Relaxed structures from a DFT study of one H2O molecule in organosilicate glass (SiCOH) with one methyl group to each Si (modelled as Si22C22O33H66)

They can include metastable forms, forms that only their symmetry keeps from distorting, and reference structures, such as a clean host or a free molecule. Many lattices were held, and may come from another functional. Learned potentials proposed many of the starting structures, and made any amorphous part.

A cell of the film with one added H2O (22 C, 68 H, 34 O and 22 Si atoms), relaxed in r2SCAN+rVV10:
146
Lattice="12.3945 -0.1529 0.0934 -0.1521 12.0076 0.1371 0.0972 0.1353 11.3159" pbc="T T T"
H 4.314 3.705 0.16
H 4.867 2.031 0.29
C 5.363 10.921 0.289
H 11.513 10.913 0.306
H 6.029 3.363 0.411
H 5.101 9.86 0.358
Si 7.191 11.195 0.444
Si 0.098 5.291 0.478
H 0.989 0.874 0.646
H 7.377 1.623 0.553
C 5.018 3.043 0.676
C 5.81 6.681 0.749
H 4.765 6.358 0.849
H 2.55 0.072 0.956
H 9.166 3.377 1.007
H 8.515 5.025 1.046
H 9.83 7.245 1.077
C 9.205 8.142 1.141
C 0.983 8.894 1.125
H 1.487 9.865 1.098
H 4.831 11.457 1.085
H 2.384 1.826 1.159
C 1.874 0.867 1.289
O 1.503 4.994 1.26
H 6.437 5.956 1.277
H 5.902 7.639 1.274
H -0.051 9.064 1.438
O 10.843 1.263 1.451
H 9.796 8.924 1.629
C 8.858 4.193 1.671
O 11.372 5.467 1.713
H 8.357 7.931 1.801
H 10.774 0.385 1.859
H 1.465 8.282 1.894
O 7.622 10.868 1.989
H 10.897 1.883 2.198
H 8.014 3.853 2.277
H 4.038 8.87 2.374
Si 4.713 3.151 2.487
Si 10.284 4.745 2.687
H 8.647 1.621 2.837
O 3.268 3.831 2.781
Si 2.122 4.959 2.751
Si 1.338 0.645 3.035
O 2.757 6.399 3.109
O 4.7 1.688 3.204
O 5.856 4.057 3.213
O 9.971 10.834 3.196
O 0.143 11.417 3.273
O 10.996 3.444 3.394
Si 8.377 11.218 3.371
H 11.38 8.142 3.455
C 4.059 8.885 3.469
O 0.607 1.985 3.569
C 8.324 0.988 3.667
O 0.986 4.593 3.845
H 5.04 9.266 3.774
H 3.294 9.592 3.807
H 7.272 1.214 3.871
O 9.882 5.796 3.855
O 2.596 0.318 4.026
Si 3.755 7.196 4.126
Si 11.302 10.54 4.119
Si 12.378 3.192 4.252
O 5.157 6.376 4.263
C 11.67 8.745 4.32
H 0.352 8.764 4.389
Si 3.911 1.128 4.53
H 8.917 1.267 4.545
Si 5.945 4.993 4.536
O 7.727 10.293 4.541
O 7.492 5.284 4.821
O 8.414 7.769 4.761
Si 8.813 6.213 5.006
H 5.272 11.227 5.066
H 11.149 8.336 5.19
O 3.416 2.402 5.425
C 5.023 0.051 5.515
O 3.064 7.257 5.594
Si 8.019 9.102 5.608
O 11.041 11.259 5.567
O 5.32 4.21 5.814
H 5.877 0.629 5.889
C 12.032 3.034 6.044
H 0.198 6.323 6.073
H 5.683 8.501 6.101
H 11.321 2.217 6.207
Si 3.941 3.577 6.422
H 0.561 2.951 6.49
H 11.616 3.952 6.466
O 2.81 4.742 6.451
O 9.295 9.52 6.529
H 4.338 11.646 6.514
C 9.47 5.978 6.709
C 6.56 8.811 6.677
Si 2.512 6.306 6.802
H 8.714 0.496 6.87
H 9.617 4.917 6.936
H 10.418 6.501 6.862
Si 10.288 10.752 6.924
C 0.711 6.582 7.005
H 3.862 9.54 7.147
H 0.5 7.635 7.228
H 6.302 9.706 7.251
H 8.765 6.377 7.447
H 6.778 8.023 7.404
C 9.472 0.108 7.561
H 0.294 5.98 7.819
H 10.106 0.943 7.876
H 2.277 9.684 7.924
O 11.426 10.181 7.931
C 4.198 2.867 8.104
O 3.347 6.686 8.148
C 3.349 9.557 8.111
H 5.201 2.446 8.228
H 3.469 2.068 8.279
H 6.564 5.537 8.288
H 8.799 11.735 8.585
H 3.696 10.428 8.677
H 4.05 3.626 8.876
Si 3.654 8.009 9.062
C 6.49 5.388 9.371
Si 11.444 9.787 9.512
H 5.619 4.755 9.552
O 5.184 7.926 9.577
H 7.379 4.836 9.698
O 0.386 9.044 9.65
O 10.115 8.904 9.82
H 0.554 3.817 10.004
O 7.775 7.765 10.084
H 7.605 1.314 10.163
H 11.24 4.103 10.222
H -0.03 12.076 10.194
Si 6.344 6.999 10.268
O 2.683 7.964 10.369
H 10.605 11.91 10.457
C 11.507 11.3 10.561
H 5.089 11.421 10.64
C 12.136 3.861 10.806
Si 1.136 8.183 10.812
Si 8.799 8.82 10.772
O 8.099 10.294 10.789
O 0.38 6.746 10.878
C 7.932 1.048 11.175
H 9.017 1.183 11.245
H 11.939 2.94 11.365

A cell of the film with one added H2O (22 C, 68 H, 34 O and 22 Si atoms), relaxed in r2SCAN+rVV10:
146
Lattice="12.3945 -0.1529 0.0934 -0.1521 12.0076 0.1371 0.0972 0.1353 11.3159" pbc="T T T"
H 5.214 2.031 0.252
H 11.2 10.902 0.301
C 5.34 11.154 0.298
H 1.055 0.683 0.411
H 11.732 2.781 0.395
H 5.003 10.112 0.353
Si 7.185 11.249 0.438
H 6.328 3.386 0.506
Si -0.06 5.303 0.515
C 5.295 3.053 0.633
H 7.632 1.652 0.654
C 5.64 6.653 0.654
H 4.614 6.277 0.752
H 9.635 7.177 0.921
H 2.477 1.573 0.96
C 9.036 8.087 1.024
H 2.363 11.811 1.042
C 1.882 0.669 1.127
H 9.142 3.467 1.104
C 0.689 8.8 1.118
H 1.135 9.798 1.125
H 4.862 11.714 1.109
O 1.407 5.082 1.214
H 8.374 5.058 1.216
H 6.305 5.946 1.159
H 5.692 7.604 1.199
H 12.036 8.747 1.511
H 9.648 8.831 1.542
H 8.187 7.871 1.681
C 8.805 4.24 1.804
O 11.301 5.561 1.793
H 1.198 8.197 1.879
O 7.613 10.826 1.956
Si 4.754 3.164 2.383
H 8.015 3.82 2.43
H 3.885 8.898 2.415
O 3.284 3.852 2.484
H 9.134 1.506 2.747
Si 2.12 4.94 2.666
Si 1.233 0.633 2.849
Si 10.22 4.859 2.799
O 4.631 1.685 3.064
O 0.429 2.016 3.126
O 2.733 6.371 3.08
O 9.912 10.572 3.23
O 0.06 11.4 3.184
O 5.8 4.046 3.269
Si 8.391 11.169 3.33
C 8.569 0.974 3.519
H 7.554 1.387 3.546
C 3.944 8.887 3.509
O 10.934 3.625 3.583
H 11.585 8.075 3.625
O 1.059 4.484 3.793
H 4.93 9.272 3.788
O 2.443 0.454 3.931
O 9.788 5.986 3.879
H 3.182 9.576 3.89
Si 12.38 3.122 4.141
Si 3.689 7.175 4.128
Si 11.288 10.492 4.109
O 5.112 6.396 4.258
Si 3.81 1.196 4.397
H 9.056 1.201 4.474
C 11.78 8.751 4.461
O 7.594 10.403 4.53
Si 5.898 5.015 4.562
H 0.454 8.852 4.611
O 7.445 5.32 4.844
O 8.214 7.856 4.81
Si 8.708 6.328 5.043
H 5.034 11.213 4.965
O 3.383 2.527 5.241
H 11.225 8.368 5.322
C 4.868 0.081 5.399
O 11.018 11.3 5.515
O 2.977 7.174 5.59
Si 7.882 9.228 5.618
H 5.778 0.605 5.716
C 12.268 2.676 5.916
O 5.275 4.273 5.861
H 11.507 1.9 6.043
H 0.08 6.176 6.001
H 0.829 2.433 6.178
H 5.567 8.63 6.191
Si 3.915 3.543 6.401
H 4.19 11.747 6.433
H 12.003 3.538 6.534
O 9.201 9.631 6.484
O 2.773 4.685 6.583
C 9.403 6.104 6.731
C 6.444 9.001 6.731
H 8.721 0.653 6.764
Si 2.392 6.248 6.798
H 9.77 5.081 6.873
C 0.577 6.461 6.935
H 10.229 6.793 6.926
Si 10.225 10.838 6.865
H 0.33 7.508 7.144
H 3.651 9.596 7.142
H 6.17 9.93 7.241
C 9.442 0.235 7.475
H 8.639 6.295 7.493
H 6.695 8.273 7.508
H 10.097 1.045 7.811
H 0.166 5.858 7.752
H 5.227 2.133 7.913
C 4.23 2.586 7.939
H 2.036 9.698 7.867
O 11.323 10.24 7.905
H 3.494 1.777 8.016
H 6.349 5.687 8.121
C 3.104 9.608 8.088
O 3.131 6.731 8.176
H 8.727 11.876 8.479
H 3.41 10.496 8.652
H 4.137 3.19 8.842
Si 3.44 8.082 9.058
C 6.236 5.474 9.19
H 5.329 4.88 9.318
H 7.091 4.863 9.503
H 2.92 5.384 9.536
Si 11.267 9.783 9.466
O 4.973 8.017 9.557
O 0.183 9.011 9.62
O 9.923 8.904 9.703
O 7.567 7.803 9.984
H 7.849 1.415 10.247
H 0.299 3.661 10.187
O 2.986 4.646 10.165
Si 6.136 7.034 10.173
H 10.452 11.92 10.335
H 12.218 11.853 10.336
O 2.478 7.99 10.373
H 10.975 3.901 10.503
C 11.311 11.277 10.547
Si 8.621 8.821 10.677
O 7.965 10.313 10.726
H 5.085 11.698 10.66
O 0.201 6.673 10.795
Si 0.914 8.143 10.784
C 11.93 3.763 11.023
H 2.578 4.955 10.991
C 8.114 1.062 11.25
H 9.206 1.063 11.335
H 4.753 3.821 11.324

A cell of the film with one added H2O (22 C, 68 H, 34 O and 22 Si atoms), relaxed in r2SCAN+rVV10:
146
Lattice="12.3945 -0.1529 0.0934 -0.1521 12.0076 0.1371 0.0972 0.1353 11.3159" pbc="T T T"
H 4.398 3.584 0.151
H 5.133 10.106 0.213
C 5.438 11.159 0.206
H 11.491 10.73 0.268
H 5.118 1.984 0.367
Si 7.272 11.305 0.432
H 1.178 0.683 0.503
H 6.128 3.436 0.476
H 7.677 1.731 0.588
Si 0.112 5.128 0.603
C 5.146 3.019 0.718
C 5.775 6.586 0.749
H 4.755 6.194 0.856
H 12.117 2.601 0.964
H 9.739 7.237 1.024
H 1.111 9.547 1.049
H 4.906 11.672 1.015
H 2.584 1.597 1.066
H 9.223 3.45 1.068
H 8.537 5.077 1.086
C 9.131 8.144 1.102
C 0.668 8.545 1.056
C 1.987 0.696 1.239
H 2.474 11.833 1.194
O 1.588 5.101 1.287
H 6.454 5.905 1.27
H 5.808 7.547 1.277
H 12.008 8.491 1.423
H 9.728 8.908 1.609
C 8.888 4.259 1.725
O 11.423 5.491 1.794
H 8.281 7.932 1.759
H 1.165 7.967 1.841
O 7.62 10.926 1.982
H 4.057 8.829 2.218
H 8.044 3.9 2.318
Si 4.779 3.153 2.518
H 9.059 1.628 2.824
O 3.361 3.9 2.768
Si 10.278 4.851 2.772
Si 2.183 4.993 2.788
Si 1.292 0.666 2.945
O 4.67 1.684 3.216
O 0.484 2.046 3.222
O 2.753 6.442 3.197
O 9.933 10.729 3.235
O 0.113 11.43 3.204
O 5.933 4.006 3.287
C 4.151 8.904 3.306
Si 8.394 11.268 3.362
H 11.408 8.129 3.489
H 5.152 9.291 3.53
C 8.517 1.064 3.589
H 7.491 1.447 3.634
O 10.932 3.613 3.606
H 3.413 9.636 3.654
O 1.029 4.548 3.822
O 9.832 6.019 3.801
O 2.468 0.474 4.059
Si 3.848 7.265 4.081
Si 11.308 10.534 4.093
Si 12.386 3.166 4.195
O 5.215 6.388 4.179
C 11.725 8.758 4.323
H 0.412 8.79 4.36
Si 3.849 1.179 4.545
H 9.005 1.284 4.544
Si 5.997 5.024 4.553
O 7.629 10.453 4.55
O 8.247 7.9 4.713
O 7.534 5.343 4.852
Si 8.781 6.385 4.987
H 5.031 11.153 5.081
H 11.238 8.366 5.22
O 3.451 2.482 5.439
C 4.884 0.024 5.522
O 11.097 11.27 5.548
H 0.302 6.555 5.639
O 3.247 7.439 5.582
Si 7.927 9.235 5.588
H 5.803 0.524 5.849
O 5.345 4.303 5.854
C 12.261 2.773 5.98
H 11.538 1.965 6.124
O 2.805 4.888 6.231
H 5.593 8.697 6.173
H 0.837 2.595 6.271
Si 3.916 3.716 6.387
H 11.932 3.649 6.549
O 9.252 9.605 6.461
H 4.192 11.693 6.549
Si 2.505 6.437 6.643
C 0.703 6.741 6.641
C 9.504 6.243 6.66
C 6.503 8.974 6.714
H 10.364 6.904 6.796
H 8.857 0.595 6.913
H 9.835 5.226 6.884
H 0.473 7.776 6.917
Si 10.319 10.756 6.888
H 0.179 6.08 7.337
H 6.294 9.871 7.305
H 8.768 6.518 7.425
H 6.729 8.171 7.424
H 3.84 9.645 7.381
C 9.596 0.142 7.584
H 10.277 0.932 7.915
O 11.42 10.07 7.875
H 2.183 9.675 8.006
C 4.015 3.134 8.131
O 3.199 6.69 8.092
H 3.177 2.459 8.335
H 4.944 2.593 8.336
H 6.541 5.542 8.259
C 3.235 9.558 8.286
H 8.908 11.77 8.599
H 3.944 3.979 8.822
O 11.157 4.675 8.797
H 11.779 3.947 8.91
H 3.502 10.38 8.961
Si 3.52 7.931 9.101
C 6.573 5.382 9.343
H 11.525 5.387 9.348
Si 11.399 9.618 9.44
O 0.228 8.718 9.548
H 5.834 4.616 9.584
H 7.564 4.981 9.589
O 5.045 7.807 9.609
O 9.999 8.861 9.743
O 7.622 7.859 10.085
H 7.962 1.432 10.199
H 0.186 11.734 10.207
Si 6.276 6.957 10.268
H 10.828 11.836 10.316
O 2.537 7.759 10.392
C 11.618 11.105 10.516
H 0.557 3.203 10.615
H 5.21 11.724 10.567
O 0.274 6.371 10.718
Si 0.959 7.875 10.733
Si 8.717 8.849 10.744
O 8.125 10.368 10.774
H 11.212 3.353 10.95
C 8.189 1.117 11.223
H 9.279 1.127 11.344
C 12.198 3.413 11.417

A cell of the film (22 C, 66 H, 33 O and 22 Si atoms), relaxed in r2SCAN+rVV10:
143
Lattice="12.3945 -0.1529 0.0934 -0.1521 12.0076 0.1371 0.0972 0.1353 11.3159" pbc="T T T"
H 4.623 3.807 0.135
H 5.006 2.084 0.252
H 11.341 10.895 0.322
C 5.397 11.129 0.326
H 11.791 2.745 0.369
H 5.055 10.089 0.378
H 1.12 0.709 0.478
H 6.27 3.301 0.507
Si 0.049 5.254 0.509
Si 7.24 11.229 0.481
H 7.65 1.64 0.675
C 5.217 3.067 0.682
C 5.735 6.694 0.731
H 4.688 6.386 0.846
H 2.525 1.619 1.039
H 9.78 7.202 0.976
H 9.183 3.436 1.069
C 9.159 8.098 1.077
C 0.803 8.759 1.129
H 1.27 9.748 1.135
H 4.915 11.689 1.135
H 2.441 11.857 1.102
C 1.946 0.703 1.194
O 1.488 5.016 1.235
H 8.45 5.044 1.151
H 6.363 5.949 1.23
H 5.852 7.639 1.276
H 12.151 8.73 1.516
H 9.754 8.86 1.59
H 8.319 7.864 1.74
C 8.853 4.223 1.755
O 11.37 5.499 1.762
H 1.294 8.149 1.894
O 7.655 10.822 2.007
H 8.046 3.829 2.376
H 3.967 8.86 2.355
Si 4.771 3.157 2.465
O 3.298 3.808 2.639
Si 2.147 4.928 2.707
H 9.159 1.523 2.78
Si 10.267 4.83 2.761
Si 1.295 0.642 2.915
O 2.78 6.361 3.09
O 4.711 1.682 3.16
O 0.484 2.015 3.208
O 0.133 11.397 3.224
O 5.849 4.065 3.28
O 9.975 10.606 3.251
C 4.014 8.88 3.448
Si 8.447 11.181 3.371
C 8.603 0.986 3.555
H 7.582 1.386 3.584
O 10.949 3.595 3.577
H 11.602 8.079 3.601
H 4.998 9.268 3.731
O 1.05 4.518 3.821
O 9.826 5.973 3.823
H 3.251 9.582 3.802
O 2.507 0.455 3.992
Si 0 3.292 4.082
Si 3.731 7.191 4.121
Si 11.347 10.49 4.131
O 5.143 6.397 4.3
C 11.814 8.736 4.448
Si 3.875 1.18 4.481
H 9.09 1.221 4.507
Si 5.948 5.026 4.583
H 0.488 8.815 4.589
O 7.675 10.409 4.584
O 7.495 5.338 4.848
O 8.308 7.861 4.804
Si 8.781 6.322 5.015
H 5.109 11.196 5.046
H 11.258 8.347 5.306
O 3.446 2.491 5.354
C 4.924 0.056 5.481
O 11.083 11.28 5.548
O 3.001 7.26 5.57
Si 7.965 9.21 5.645
H 5.822 0.587 5.821
O 5.346 4.259 5.882
C 12.265 2.734 5.959
H 11.506 1.959 6.101
H 0.157 6.237 6.103
H 0.826 2.502 6.234
H 5.642 8.611 6.191
Si 3.954 3.6 6.431
O 2.824 4.76 6.496
O 9.277 9.602 6.527
H 4.232 11.709 6.5
H 11.994 3.61 6.556
C 9.5 6.072 6.69
C 6.523 8.949 6.746
H 8.793 0.616 6.82
H 9.841 5.04 6.823
Si 2.484 6.323 6.804
H 10.345 6.74 6.878
Si 10.304 10.808 6.903
C 0.676 6.54 7.019
H 0.428 7.588 7.217
H 3.776 9.652 7.222
H 6.26 9.858 7.295
C 9.521 0.199 7.525
H 8.751 6.279 7.463
H 6.763 8.186 7.493
H 10.174 1.011 7.86
H 0.291 5.947 7.855
H 2.149 9.712 7.922
O 11.414 10.213 7.931
H 3.52 1.917 8.147
C 4.183 2.786 8.073
O 3.318 6.759 8.132
H 5.212 2.443 8.219
H 6.434 5.668 8.218
C 3.215 9.627 8.159
H 8.814 11.834 8.532
H 3.499 10.5 8.757
H 3.932 3.461 8.895
Si 3.558 8.069 9.079
C 6.294 5.473 9.287
H 5.362 4.913 9.39
Si 11.373 9.767 9.496
H 7.115 4.831 9.626
O 5.084 8.038 9.616
O 0.278 8.981 9.645
O 10.016 8.913 9.748
O 7.68 7.778 10.049
H 0.42 3.586 10.188
Si 6.23 7.052 10.247
H 7.883 1.382 10.271
H -0.035 11.984 10.255
H 11.109 3.882 10.442
O 2.577 7.939 10.374
H 10.593 11.924 10.363
C 11.445 11.269 10.568
Si 8.725 8.816 10.732
H 5.151 11.674 10.685
O 0.296 6.635 10.801
Si 1.019 8.098 10.794
O 8.04 10.295 10.782
C 12.038 3.721 10.998
C 8.148 1.047 11.28
H 9.241 1.069 11.368

A cell of the film with one added H2O (22 C, 68 H, 34 O and 22 Si atoms), relaxed in r2SCAN+rVV10:
146
Lattice="11.8319 -0.1017 0.5703 -0.1065 12.2159 -0.0664 0.5727 -0.072 11.2829" pbc="T T T"
H 1.681 7.775 0.341
H 7.958 3.499 0.372
Si 1.702 0.985 0.48
H 2.658 6.311 0.591
O 5.13 1.996 0.69
H 4.814 6.375 0.71
O 1.136 11.659 0.693
H 11.264 1.771 0.949
O 11.646 5.159 0.912
C 5.499 5.555 0.945
H 4.922 4.628 1.024
C 1.946 6.997 1.062
Si 7.368 11.35 1.168
O 7.224 9.765 1.477
H 9.804 11.501 1.451
Si 0.462 6.059 1.607
H 3.235 9.704 1.647
H 9.134 0.868 1.716
Si 8.123 8.449 1.747
O 6.048 12.07 1.818
O 2.154 1.669 1.89
H 2.455 7.465 1.909
C 8.932 12.017 1.866
Si 1.047 10.749 2.044
Si 5.687 1.392 2.083
O 11.834 9.434 2.337
O 7.155 7.35 2.391
H 9.981 3.168 2.473
Si 6.414 5.915 2.497
C 2.735 10.162 2.506
O 6.944 2.243 2.595
O 0.881 4.948 2.719
O 7.551 4.799 2.793
O 11.16 6.931 2.817
O 9.303 8.817 2.794
H 3.363 11 2.833
H 8.959 11.886 2.953
O 4.481 1.432 3.184
Si 10.834 8.473 3.209
O 0.402 11.673 3.231
Si 2.931 1.93 3.274
H 2.719 9.432 3.322
C 9.568 3.004 3.475
Si 7.752 3.344 3.507
O 2.922 3.506 3.618
H 9.818 1.988 3.791
O 5.427 5.95 3.787
Si 1.898 4.734 3.962
H 10.08 3.709 4.142
H 6.131 10.383 4.069
O 2.804 6.075 4.153
O 2.217 1.111 4.472
Si 1.031 0.016 4.731
H 0.274 8.834 4.721
H 7.214 9.149 4.722
Si 4.266 6.402 4.812
O 4.327 8.016 5.007
C 11.047 8.722 5.018
C 6.477 9.91 4.995
H 5.928 3.481 5.128
H 5.058 1.009 5.221
C 7.008 3.317 5.197
H 10.612 9.671 5.346
C 0.935 4.364 5.484
O 1.529 10.977 5.485
H 10.562 7.915 5.574
H 6.969 10.678 5.602
H 10.996 1.484 5.705
H 7.154 2.35 5.69
H 7.423 4.099 5.839
H 0.363 5.243 5.802
H 12.058 3.449 5.874
Si 5.059 9.168 5.893
O 5.252 0.751 6.136
C 11.476 0.66 6.24
O 3.966 10.339 6.224
H 4.736 12.089 6.158
H 1.584 4.062 6.312
H 4.208 4.444 6.309
H 1.98 8.03 6.306
C 4.406 5.516 6.425
H 9.105 6.241 6.367
H 7.34 6.348 6.385
H 8.31 7.82 6.369
H 10.708 -0.089 6.454
Si 2.402 10.413 6.74
C 8.256 6.803 6.771
H 5.391 5.621 6.887
H 10.024 4.122 7.082
H 3.672 5.918 7.132
C 1.797 8.708 7.148
H 11.842 1.044 7.199
H 7.697 0.335 7.319
O 5.487 8.479 7.303
H 8.778 2.905 7.394
H 0.721 8.697 7.352
C 9.682 3.368 7.799
H 8.834 11.404 7.805
H 2.815 0.383 7.856
H 10.456 2.6 7.858
H 2.306 8.3 8.028
H 1.582 5.765 8.081
C 2.329 11.626 8.128
C 8.286 0.01 8.184
H 8.919 0.839 8.508
H 4.542 2.798 8.492
H 1.307 11.765 8.495
Si 8.3 6.855 8.616
Si 5.877 8.71 8.865
H 1.917 4.273 8.971
O 9.64 7.681 9.043
O 6.484 10.197 9.027
H 2.945 11.326 8.98
C 1.71 5.343 9.082
O 6.995 7.596 9.233
O 8.332 5.37 9.28
H 5.893 3.545 9.358
H 11.494 9.993 9.351
C 4.919 3.06 9.487
Si 9.383 4.125 9.458
H 2.589 5.811 9.533
Si 7.073 11.638 9.459
O 5.937 0.429 9.781
H 3.967 7.518 9.833
H 4.242 3.796 9.934
H 3.686 9.27 9.864
H 0.616 1.43 10.038
O 10.802 4.706 10.006
C 4.444 8.49 9.989
C 10.968 9.854 10.301
H 10.129 10.556 10.32
H 7.809 2.448 10.374
Si 10.394 8.113 10.422
Si 5.04 1.548 10.525
Si 12.018 5.544 10.641
O 11.685 7.141 10.624
C 8.733 2.93 10.701
O 3.574 0.897 10.792
O 7.922 11.502 10.841
H 9.473 2.141 10.881
H 1.143 2.901 10.891
C 0.886 1.846 11.015
H 4.789 8.525 11.028
H 11.663 10.108 11.108
H 6.764 5.385 11.384
O 9.35 7.852 11.648

A cell of the film with one added H2O (22 C, 68 H, 34 O and 22 Si atoms), relaxed in r2SCAN+rVV10:
146
Lattice="11.8319 -0.1017 0.5703 -0.1065 12.2159 -0.0664 0.5727 -0.072 11.2829" pbc="T T T"
H 1.609 7.661 0.221
H 5.965 5.277 0.311
Si 1.686 0.937 0.416
H 2.59 6.205 0.482
O 5.177 1.817 0.67
H 11.221 1.629 0.832
H 8.295 4.316 0.842
O 1.216 11.631 0.8
O 11.563 5.042 0.852
H 4.739 6.424 0.852
C 1.881 6.894 0.95
C 5.32 5.546 1.152
Si 7.279 11.207 1.157
H 4.624 4.721 1.341
H 9.728 11.436 1.331
O 7.199 9.605 1.417
Si 0.4 5.97 1.521
H 3.317 9.603 1.637
H 9.008 0.769 1.666
O 2.072 1.812 1.736
Si 8.191 8.345 1.665
O 0.074 9.465 1.749
H 2.392 7.371 1.791
C 8.857 11.91 1.795
O 5.989 11.91 1.892
Si 5.602 1.234 2.117
Si 1.134 10.65 2.096
O 7.366 7.128 2.298
C 2.82 10.034 2.512
H 9.74 3.385 2.558
Si 6.302 5.958 2.649
O 6.811 2.109 2.705
O 0.823 4.909 2.68
O 11.112 6.87 2.712
O 9.343 8.811 2.711
H 3.446 10.863 2.866
H 8.936 11.757 2.877
O 4.304 1.308 3.096
Si 2.828 1.991 3.148
Si 10.858 8.414 3.143
O 7.12 4.694 3.231
H 2.799 9.281 3.308
O 0.499 11.464 3.363
C 9.381 3.047 3.535
O 2.959 3.567 3.494
H 5.812 9.738 3.571
H 9.72 2.016 3.679
Si 7.542 3.194 3.693
O 5.341 6.509 3.837
Si 1.868 4.726 3.907
O 2.723 6.102 4.113
O 1.967 1.311 4.328
H 9.872 3.674 4.288
H 6.952 8.703 4.439
C 6.272 9.553 4.545
H 0.338 8.721 4.616
Si 0.984 0.087 4.766
H 6.866 10.437 4.806
Si 4.104 6.524 4.874
C 11.096 8.608 4.962
H 10.667 9.544 5.334
H 5.859 2.791 5.441
C 6.952 2.86 5.417
C 0.943 4.278 5.434
O 3.921 8.079 5.362
H 10.707 1.275 5.477
H 10.639 7.774 5.503
H 7.348 1.905 5.785
H 12.045 3.389 5.795
H 0.413 5.153 5.828
Si 4.999 9.241 5.822
O 1.675 11.365 5.758
H 3.99 1.359 5.943
H 4.378 4.372 6.049
C 11.286 0.62 6.135
H 7.259 3.642 6.12
O 4.166 10.589 6.103
H 1.614 3.915 6.22
H 8.369 7.648 6.221
C 4.382 5.43 6.332
H 2.187 8.046 6.299
H 9.147 6.059 6.352
H 7.385 6.194 6.37
H 10.533 12.006 6.372
C 8.31 6.67 6.71
H 0.687 8.117 6.678
H 5.334 5.64 6.829
Si 2.97 11.475 6.771
C 3.692 1.002 6.932
H 11.538 1.189 7.036
O 1.533 7.739 6.951
H 3.584 5.586 7.065
H 7.223 11.535 7.103
O 5.716 8.729 7.186
H 2.939 1.689 7.336
H 9.586 3.222 7.433
H 4.572 1.032 7.583
H 8.445 10.531 7.904
C 7.855 11.452 7.994
H 8.651 0.084 8.07
H 1.68 5.651 8.096
H 8.204 2.46 8.24
H 2.128 9.76 8.32
C 9.221 2.84 8.392
C 2.505 10.784 8.416
Si 8.371 6.848 8.546
H 9.857 1.995 8.68
H 4.449 3.086 8.692
Si 5.79 8.571 8.803
H 1.836 4.066 8.894
O 9.756 7.612 8.943
H 1.723 11.387 8.888
H 3.402 7.928 8.996
C 1.731 5.142 9.063
O 7.142 7.734 9.121
H 3.364 10.783 9.095
O 8.31 5.392 9.272
H 11.589 9.938 9.267
H 4.508 6.596 9.386
H 5.931 3.579 9.525
C 4.347 7.675 9.486
O 5.896 10.044 9.492
Si 6.807 11.391 9.507
O 5.923 0.465 9.626
H 2.624 5.5 9.579
C 4.936 3.144 9.668
Si 9.265 4.134 9.713
O 10.805 4.659 9.845
H 0.506 1.018 9.985
C 11.051 9.788 10.209
H 10.189 10.465 10.216
H 4.364 3.84 10.291
Si 10.497 8.042 10.333
Si 5.039 1.508 10.504
H 1.023 2.632 10.527
Si 12.03 5.43 10.562
O 11.76 7.043 10.557
H 4.248 7.898 10.552
O 3.567 0.846 10.73
O 7.745 11.408 10.837
C 0.81 1.611 10.854
H 11.725 10.062 11.027
C 8.735 3.481 11.35
H 7.697 3.143 11.379
H 9.368 2.627 11.617
O 9.438 7.811 11.554
